Relaxed structures: Al0.6875Ga0.3125Sb/Al0.6875Ga0.3125As0.625Sb0.375 on GaAs0.375Sb0.625(001)

Each layer is strained to the substrate's lattice, and an alloy is one quasirandom cell.

Bulk Al0.6875Ga0.3125Sb, strained in its (001) plane (11 Al, 5 Ga and 16 Sb atoms), relaxed in r2SCAN+rVV10:
32
Lattice="8.3962 0 0 0 8.3962 0 0 0 12.6912" pbc="T T T"
Al 4.201 4.199 0.784
Al 8.393 4.2 0.778
Ga 4.201 8.393 0.778
Al 8.393 8.395 0.776
Sb 2.107 0 2.364
Sb 2.099 4.198 2.371
Sb 6.298 4.2 2.375
Sb 6.289 8.395 2.368
Al 2.105 2.1 3.966
Al 6.292 2.1 3.967
Al 2.104 6.297 3.965
Al 6.292 6.297 3.966
Sb 0 2.097 5.557
Sb 4.198 2.106 5.571
Sb 4.2 6.291 5.568
Sb 8.394 6.3 5.553
Al 8.395 4.202 7.149
Ga 4.201 4.201 7.155
Al 4.2 8.393 7.156
Al 8.394 8.393 7.152
Sb 6.297 0 8.747
Sb 2.108 4.204 8.731
Sb 6.29 4.199 8.741
Sb 2.099 8.389 8.737
Al 2.104 2.097 10.312
Ga 6.291 2.099 10.314
Ga 2.104 6.297 10.31
Ga 6.291 6.298 10.312
Sb 4.204 2.092 11.897
Sb 8.389 2.101 11.882
Sb -0.001 6.296 11.873
Sb 4.198 6.303 11.886

Bulk Al0.6875Ga0.3125As0.625Sb0.375, strained in its (001) plane (11 Al, 10 As, 5 Ga and 6 Sb atoms), relaxed in r2SCAN+rVV10:
32
Lattice="8.3962 0 0 0 8.3962 0 0 0 11.5007" pbc="T T T"
Al 4.298 0.012 0.576
Al 4.299 4.187 0.578
Al 8.281 0.129 0.682
Al 8.282 4.072 0.682
Sb 2.124 0.042 2.088
As 6.255 0.043 2.098
Sb 2.126 4.16 2.091
As 6.256 4.159 2.099
Al 6.287 6.301 3.419
Ga 6.198 2.099 3.556
Al 2.097 6.301 3.598
Al 2.232 2.098 3.714
As 4.246 2.102 5.104
Sb 8.369 2.097 5.092
Sb 4.24 6.297 5.089
Sb 8.348 6.299 5.094
Ga 4.223 0.095 6.552
Al 4.217 4.091 6.567
Ga 8.376 0.003 6.657
Ga 8.374 4.194 6.652
As 2.136 0.03 7.967
As 6.265 0.028 7.973
As 2.13 4.165 7.966
As 6.265 4.168 7.969
Al 6.288 2.1 9.342
Al 2.214 6.296 9.285
Ga 6.201 6.296 9.259
Al 2.107 2.098 9.377
As 4.228 2.1 10.715
As 8.363 2.099 10.704
As 4.232 6.297 10.73
Sb 8.368 6.3 10.735

A superlattice of the two layers (36 Al, 13 As, 12 Ga and 35 Sb atoms), relaxed in r2SCAN:
96
Lattice="8.3962 0 0 0 8.3962 0 0 0 36.2879" pbc="T T T"
Ga 4.236 0.081 0.792
Al 4.234 4.098 0.777
Al 8.362 0.005 0.864
Al 8.359 4.195 0.863
Sb 2.128 0.02 2.367
Sb 6.27 0.021 2.438
Sb 2.123 4.181 2.363
Sb 6.27 4.181 2.436
Al 2.13 6.295 3.94
Al 2.106 2.104 3.978
Al 6.289 2.104 4.029
Al 6.266 6.295 3.985
Sb 0.009 6.3 5.517
Sb 0.013 2.098 5.572
Sb 4.185 2.108 5.593
Sb 4.189 6.294 5.58
Al 0.002 4.215 7.129
Al 0 8.381 7.133
Ga 4.199 4.207 7.156
Al 4.196 8.394 7.156
Sb 2.102 4.207 8.709
Sb 6.295 4.202 8.721
Sb 2.093 8.387 8.716
Sb 6.301 8.394 8.728
Al 2.103 2.099 10.275
Ga 6.29 2.1 10.292
Ga 2.102 6.296 10.273
Ga 6.291 6.297 10.291
Sb 0.002 2.105 11.844
Sb 0.008 6.294 11.832
Sb 4.187 6.297 11.845
Sb 4.193 2.092 11.864
Al 0.014 4.203 13.42
Al 4.182 4.203 13.434
Al 0.014 8.394 13.409
Ga 4.182 8.382 13.421
Sb 2.093 4.206 15.039
Sb 6.301 4.21 14.974
Sb 2.099 8.39 15.023
Sb 6.295 8.387 14.959
Al 6.292 2.096 16.521
Al 2.101 2.096 16.614
Al 2.088 6.303 16.64
Al 6.31 6.303 16.553
Sb 4.241 2.1 18.146
Sb 8.35 2.097 18.141
Sb 4.242 6.299 18.157
Sb 8.353 6.302 18.207
Al 4.314 0.006 19.73
Al 4.315 4.195 19.729
Al 8.27 0.035 19.764
Al 8.272 4.166 19.759
Sb 2.109 0.029 21.182
As 6.277 0.025 21.219
Sb 2.111 4.173 21.183
As 6.278 4.177 21.219
Al 6.289 6.3 22.545
Ga 6.23 2.1 22.65
Al 2.099 6.301 22.702
Al 2.221 2.099 22.787
As 4.248 2.102 24.163
Sb 8.383 2.097 24.188
Sb 4.236 6.296 24.188
Sb 8.355 6.299 24.194
Ga 4.222 0.103 25.626
Al 4.216 4.082 25.64
Ga 8.378 0.004 25.743
Ga 8.376 4.192 25.737
As 2.137 0.033 27.038
As 6.263 0.031 27.041
As 2.133 4.16 27.036
As 6.263 4.163 27.035
Al 2.216 6.295 28.339
Ga 6.203 6.295 28.314
Al 2.107 2.098 28.435
Al 6.287 2.1 28.402
As 8.364 2.099 29.75
As 4.225 2.1 29.759
As 4.23 6.296 29.771
Sb 8.373 6.298 29.784
Al 4.291 0.011 31.104
Al 4.292 4.187 31.107
Al 8.282 0.131 31.217
Al 8.284 4.068 31.221
Sb 2.127 0.044 32.616
As 6.248 0.042 32.607
Sb 2.13 4.156 32.623
As 6.248 4.159 32.612
Al 6.279 6.302 33.911
Ga 6.188 2.097 34.054
Al 2.091 6.302 34.114
Al 2.24 2.096 34.241
As 4.259 2.091 35.63
Sb 8.355 2.099 35.578
Sb 4.245 6.301 35.591
Sb 8.326 6.299 35.58
